Relaxed structures: Li4OBr2

Films of Li4OBr2 with (100) faces were cut to different thicknesses. Each has the bulk's composition, and bare surfaces. Indices refer to the conventional cell of the ordered crystal (I4/mmm). The in-plane lattice was held at the bulk's, and all atoms relaxed.

Li4OBr2 (I4/mmm), relaxed in r2SCAN+D3(BJ)-ATM:
{"group": "I4/mmm", "cell": {"a": 3.89, "c": 13.551}, "sites": [["Br", "4e", 0, 0, 0.3475], ["Li", "4c", 0, 0.5, 0], ["Li", "4e", 0, 0, 0.1389], ["O", "2a", 0, 0, 0]]}

The (100) surface of Li4OBr2 (I4/mmm), 3.9 Å film, relaxed in HSE06:
14
Lattice="13.8139 0 0 0 3.9015 0 0 0 14.9465" pbc="T T F"
Li 0 0 6.241
Br 2.152 1.951 6.262
Br 11.662 1.951 6.262
Li 6.907 0 6.807
O 6.907 1.951 6.868
Li 5.061 1.951 7.001
Li 8.752 1.951 7.001
Li 1.846 0 7.946
Li 11.968 0 7.946
O 0 0 8.079
Li 0 1.951 8.14
Br 4.755 0 8.684
Br 9.059 0 8.684
Li 6.907 1.951 8.706

The (100) surface of Li4OBr2 (I4/mmm), 3.9 Å film, relaxed in PBEsol:
14
Lattice="13.5449 0 0 0 3.893 0 0 0 14.9465" pbc="T T F"
Li 0 0 6.251
Br 2.133 1.946 6.269
Br 11.412 1.946 6.269
Li 6.772 0 6.788
O 6.772 1.946 6.85
Li 4.911 1.946 6.968
Li 8.633 1.946 6.968
Li 1.861 0 7.978
Li 11.684 0 7.978
O 0 0 8.096
Li 0 1.946 8.158
Br 4.64 0 8.678
Br 8.905 0 8.678
Li 6.772 1.946 8.695

The (100) surface of Li4OBr2 (I4/mmm), 3.9 Å film, relaxed in r2SCAN:
14
Lattice="13.7195 0 0 0 3.9157 0 0 0 14.9465" pbc="T T F"
Li 0 0 6.241
Br 2.151 1.958 6.265
Br 11.569 1.958 6.265
Li 6.86 0 6.792
O 6.86 1.958 6.86
Li 4.999 1.958 6.977
Li 8.72 1.958 6.977
Li 1.861 0 7.97
Li 11.859 0 7.97
O 0 0 8.087
Li 0 1.958 8.154
Br 4.709 0 8.682
Br 9.01 0 8.682
Li 6.86 1.958 8.706

The (100) surface of Li4OBr2 (I4/mmm), 3.9 Å film, relaxed in r2SCAN+D3(BJ)-ATM:
14
Lattice="13.5593 0 0 0 3.8872 0 0 0 14.9465" pbc="T T F"
Li 0 0 6.248
Br 2.142 1.944 6.25
Br 11.417 1.944 6.25
Li 6.78 0 6.773
O 6.78 1.944 6.852
Li 4.916 1.944 6.972
Li 8.643 1.944 6.972
Li 1.863 0 7.975
Li 11.696 0 7.975
O 0 0 8.095
Li 0 1.944 8.173
Br 4.637 0 8.696
Br 8.922 0 8.696
Li 6.78 1.944 8.699

The (100) surface of Li4OBr2 (I4/mmm), 5.8 Å film, relaxed in HSE06:
21
Lattice="13.8139 0 0 0 3.9015 0 0 0 16.893" pbc="T T F"
Br 2.123 1.951 6.428
Br 11.691 1.951 6.428
Li 6.907 0 6.497
Li 0 0 6.594
Li 5.025 1.951 6.639
O 6.907 1.951 6.554
Li 8.789 1.951 6.639
O 0 0 8.446
Li 1.889 0 8.446
Br 4.816 0 8.446
Br 8.998 0 8.446
Li 11.925 0 8.446
Li 0 1.951 8.446
Li 6.907 1.951 8.446
Li 0 0 10.299
Li 5.025 1.951 10.254
O 6.907 1.951 10.339
Li 8.789 1.951 10.254
Li 6.907 0 10.396
Br 2.123 1.951 10.465
Br 11.691 1.951 10.465

The (100) surface of Li4OBr2 (I4/mmm), 5.8 Å film, relaxed in PBEsol:
21
Lattice="13.5449 0 0 0 3.893 0 0 0 16.893" pbc="T T F"
Br 2.092 1.946 6.436
Br 11.452 1.946 6.436
Li 6.772 0 6.487
O 6.772 1.946 6.544
Li 0 0 6.587
Li 4.88 1.946 6.628
Li 8.665 1.946 6.628
O 0 0 8.446
Li 1.895 0 8.446
Br 4.71 0 8.446
Br 8.835 0 8.446
Li 11.65 0 8.446
Li 0 1.946 8.446
Li 6.772 1.946 8.446
Li 0 0 10.306
Li 4.88 1.946 10.265
O 6.772 1.946 10.349
Li 8.665 1.946 10.265
Li 6.772 0 10.405
Br 2.092 1.946 10.457
Br 11.452 1.946 10.457

The (100) surface of Li4OBr2 (I4/mmm), 5.8 Å film, relaxed in r2SCAN:
21
Lattice="13.7195 0 0 0 3.9157 0 0 0 16.893" pbc="T T F"
Br 2.111 1.958 6.423
Br 11.608 1.958 6.423
Li 6.86 0 6.486
O 6.86 1.958 6.547
Li 0 0 6.582
Li 4.966 1.958 6.623
Li 8.754 1.958 6.623
O 0 0 8.446
Li 1.898 0 8.446
Br 4.785 0 8.446
Br 8.935 0 8.446
Li 11.822 0 8.446
Li 0 1.958 8.446
Li 6.86 1.958 8.446
Li 0 0 10.311
Li 4.966 1.958 10.27
O 6.86 1.958 10.346
Li 8.754 1.958 10.27
Li 6.86 0 10.407
Br 2.111 1.958 10.47
Br 11.608 1.958 10.47

The (100) surface of Li4OBr2 (I4/mmm), 5.8 Å film, relaxed in r2SCAN+D3(BJ)-ATM:
21
Lattice="13.5593 0 0 0 3.8872 0 0 0 16.893" pbc="T T F"
Br 2.091 1.944 6.416
Br 11.469 1.944 6.416
Li 6.78 0 6.478
O 6.78 1.944 6.543
Li 0 0 6.583
Li 4.887 1.944 6.623
Li 8.672 1.944 6.623
O 0 0 8.446
Li 1.894 0 8.446
Br 4.718 0 8.446
Br 8.841 0 8.446
Li 11.665 0 8.446
Li 0 1.944 8.446
Li 6.78 1.944 8.446
Li 0 0 10.31
Li 4.887 1.944 10.27
O 6.78 1.944 10.35
Li 8.672 1.944 10.27
Li 6.78 0 10.414
Br 2.091 1.944 10.477
Br 11.469 1.944 10.477

The (100) surface of Li4OBr2 (I4/mmm), 7.8 Å film, relaxed in HSE06:
28
Lattice="13.8139 0 0 0 3.9015 0 0 0 18.8395" pbc="T T F"
Br 2.008 1.951 6.326
Br 11.806 1.951 6.326
Li 0 0 6.443
Li 6.907 0 6.67
O 6.907 1.951 6.707
Li 5.082 1.951 6.789
Li 8.732 1.951 6.789
Li 1.896 0 8.17
Li 11.918 0 8.17
Li 0 1.951 8.233
O 0 0 8.338
Br 4.734 0 8.43
Br 9.08 0 8.43
Li 6.907 1.951 8.631
Li 0 0 10.209
Br 2.173 1.951 10.409
Br 11.641 1.951 10.409
O 6.907 1.951 10.501
Li 6.907 0 10.606
Li 5.011 1.951 10.67
Li 8.803 1.951 10.67
O 0 0 12.133
Li 1.825 0 12.05
Li 11.989 0 12.05
Li 0 1.951 12.17
Li 6.907 1.951 12.396
Br 4.899 0 12.513
Br 8.914 0 12.513

The (100) surface of Li4OBr2 (I4/mmm), 7.8 Å film, relaxed in PBEsol:
28
Lattice="13.5449 0 0 0 3.893 0 0 0 18.8395" pbc="T T F"
Br 2.028 1.946 6.346
Br 11.517 1.946 6.346
Li 0 0 6.448
Li 6.772 0 6.652
O 6.772 1.946 6.688
Li 4.925 1.946 6.77
Li 8.62 1.946 6.77
Li 1.903 0 8.2
Li 11.642 0 8.2
O 0 0 8.335
Li 0 1.946 8.267
Br 4.656 0 8.47
Br 8.889 0 8.47
Li 6.772 1.946 8.619
Li 0 0 10.22
Br 2.116 1.946 10.369
Br 11.429 1.946 10.369
O 6.772 1.946 10.504
Li 6.772 0 10.572
Li 4.869 1.946 10.639
Li 8.676 1.946 10.639
Li 1.848 0 12.069
Li 11.697 0 12.069
O 0 0 12.151
Li 0 1.946 12.187
Li 6.772 1.946 12.392
Br 4.745 0 12.494
Br 8.8 0 12.494

The (100) surface of Li4OBr2 (I4/mmm), 7.8 Å film, relaxed in r2SCAN:
28
Lattice="13.7195 0 0 0 3.9157 0 0 0 18.8395" pbc="T T F"
Br 2.032 1.958 6.33
Br 11.688 1.958 6.33
Li 0 0 6.436
Li 6.86 0 6.652
O 6.86 1.958 6.689
Li 5.017 1.958 6.762
Li 8.703 1.958 6.762
Li 1.906 0 8.186
Li 11.813 0 8.186
O 0 0 8.331
Li 0 1.958 8.253
Br 4.723 0 8.451
Br 8.997 0 8.451
Li 6.86 1.958 8.622
Li 0 0 10.218
Br 2.137 1.958 10.389
Br 11.582 1.958 10.389
O 6.86 1.958 10.508
Li 6.86 0 10.586
Li 4.953 1.958 10.653
Li 8.766 1.958 10.653
Li 1.843 0 12.077
Li 11.877 0 12.077
O 0 0 12.151
Li 0 1.958 12.188
Li 6.86 1.958 12.403
Br 4.828 0 12.51
Br 8.891 0 12.51

The (100) surface of Li4OBr2 (I4/mmm), 7.8 Å film, relaxed in r2SCAN+D3(BJ)-ATM:
28
Lattice="13.5593 0 0 0 3.8872 0 0 0 18.8395" pbc="T T F"
Br 2.037 1.944 6.335
Br 11.522 1.944 6.335
Li 0 0 6.449
Li 6.78 0 6.641
O 6.78 1.944 6.681
Li 4.933 1.944 6.76
Li 8.626 1.944 6.76
Li 1.902 0 8.205
Li 11.657 0 8.205
O 0 0 8.336
Li 0 1.944 8.277
Br 4.674 0 8.472
Br 8.885 0 8.472
Li 6.78 1.944 8.614
Li 0 0 10.225
Br 2.105 1.944 10.367
Br 11.454 1.944 10.367
O 6.78 1.944 10.503
Li 6.78 0 10.563
Li 4.878 1.944 10.635
Li 8.682 1.944 10.635
Li 1.847 0 12.079
Li 11.713 0 12.079
O 0 0 12.159
Li 0 1.944 12.199
Li 6.78 1.944 12.39
Br 4.743 0 12.504
Br 8.817 0 12.504

The (100) surface of Li4OBr2 (I4/mmm), 9.7 Å film, relaxed in HSE06:
35
Lattice="13.8139 0 0 0 3.9015 0 0 0 20.7859" pbc="T T F"
Br 2.062 1.951 6.419
Br 11.751 1.951 6.419
Li 6.907 0 6.532
Li 0 0 6.584
O 6.907 1.951 6.577
Li 5.053 1.951 6.666
Li 8.761 1.951 6.666
Li 1.874 0 8.353
Br 4.816 0 8.405
Br 8.998 0 8.405
Li 11.94 0 8.353
Li 0 1.951 8.428
O 0 0 8.461
Li 6.907 1.951 8.49
Li 0 0 10.393
Li 6.907 0 10.393
Br 2.165 1.951 10.393
Li 4.985 1.951 10.393
O 6.907 1.951 10.393
Li 8.829 1.951 10.393
Br 11.649 1.951 10.393
O 0 0 12.325
Li 6.907 1.951 12.296
Li 1.874 0 12.433
Br 4.816 0 12.381
Br 8.998 0 12.381
Li 11.94 0 12.433
Li 0 1.951 12.358
Li 5.053 1.951 14.12
Li 8.761 1.951 14.12
Li 0 0 14.202
O 6.907 1.951 14.209
Li 6.907 0 14.254
Br 2.062 1.951 14.367
Br 11.751 1.951 14.367

The (100) surface of Li4OBr2 (I4/mmm), 9.7 Å film, relaxed in PBEsol:
35
Lattice="13.5449 0 0 0 3.893 0 0 0 20.7859" pbc="T T F"
Br 2.055 1.946 6.427
Br 11.49 1.946 6.427
Li 6.772 0 6.521
Li 0 0 6.577
O 6.772 1.946 6.57
Li 4.9 1.946 6.658
Li 8.645 1.946 6.658
Li 1.884 0 8.36
Br 4.706 0 8.423
Br 8.839 0 8.423
Li 11.66 0 8.36
Li 0 1.946 8.437
O 0 0 8.454
Li 6.772 1.946 8.487
Li 0 0 10.393
Li 6.772 0 10.393
Br 2.114 1.946 10.393
Li 4.851 1.946 10.393
O 6.772 1.946 10.393
Li 8.694 1.946 10.393
Br 11.431 1.946 10.393
O 0 0 12.332
Li 0 1.946 12.349
Li 6.772 1.946 12.299
Li 1.884 0 12.426
Br 4.706 0 12.363
Br 8.839 0 12.363
Li 11.66 0 12.426
Li 4.9 1.946 14.128
Li 8.645 1.946 14.128
Li 0 0 14.209
O 6.772 1.946 14.216
Li 6.772 0 14.265
Br 2.055 1.946 14.359
Br 11.49 1.946 14.359

The (100) surface of Li4OBr2 (I4/mmm), 9.7 Å film, relaxed in r2SCAN:
35
Lattice="13.7195 0 0 0 3.9157 0 0 0 20.7859" pbc="T T F"
Br 2.069 1.958 6.405
Br 11.651 1.958 6.405
Li 6.86 0 6.516
Li 0 0 6.561
Li 4.989 1.958 6.645
O 6.86 1.958 6.566
Li 8.73 1.958 6.645
Li 1.884 0 8.347
Li 11.835 0 8.347
O 0 0 8.445
Br 4.781 0 8.41
Br 8.939 0 8.41
Li 0 1.958 8.427
Li 6.86 1.958 8.484
Li 0 0 10.393
Li 6.86 0 10.393
Br 2.131 1.958 10.393
Li 4.933 1.958 10.393
O 6.86 1.958 10.393
Li 8.787 1.958 10.393
Br 11.588 1.958 10.393
O 0 0 12.341
Li 6.86 1.958 12.302
Li 1.884 0 12.439
Br 4.781 0 12.376
Br 8.939 0 12.376
Li 11.835 0 12.439
Li 0 1.958 12.359
Li 4.989 1.958 14.141
Li 8.73 1.958 14.141
Li 0 0 14.225
O 6.86 1.958 14.22
Li 6.86 0 14.27
Br 2.069 1.958 14.381
Br 11.651 1.958 14.381

The (100) surface of Li4OBr2 (I4/mmm), 9.7 Å film, relaxed in r2SCAN+D3(BJ)-ATM:
35
Lattice="13.5593 0 0 0 3.8872 0 0 0 20.7859" pbc="T T F"
Br 2.06 1.944 6.406
Br 11.499 1.944 6.406
Li 6.78 0 6.517
Li 0 0 6.57
O 6.78 1.944 6.572
Li 4.908 1.944 6.654
Li 8.652 1.944 6.654
O 0 0 8.448
Li 1.881 0 8.355
Br 4.715 0 8.428
Br 8.845 0 8.428
Li 11.678 0 8.355
Li 0 1.944 8.442
Li 6.78 1.944 8.488
Li 0 0 10.393
Li 6.78 0 10.393
Br 2.1 1.944 10.393
Li 4.862 1.944 10.393
O 6.78 1.944 10.393
Li 8.697 1.944 10.393
Br 11.459 1.944 10.393
O 0 0 12.338
Li 0 1.944 12.344
Li 6.78 1.944 12.298
Li 1.881 0 12.431
Br 4.715 0 12.358
Br 8.845 0 12.358
Li 11.678 0 12.431
Li 4.908 1.944 14.132
Li 8.652 1.944 14.132
Li 0 0 14.216
O 6.78 1.944 14.214
Li 6.78 0 14.269
Br 2.06 1.944 14.38
Br 11.499 1.944 14.38
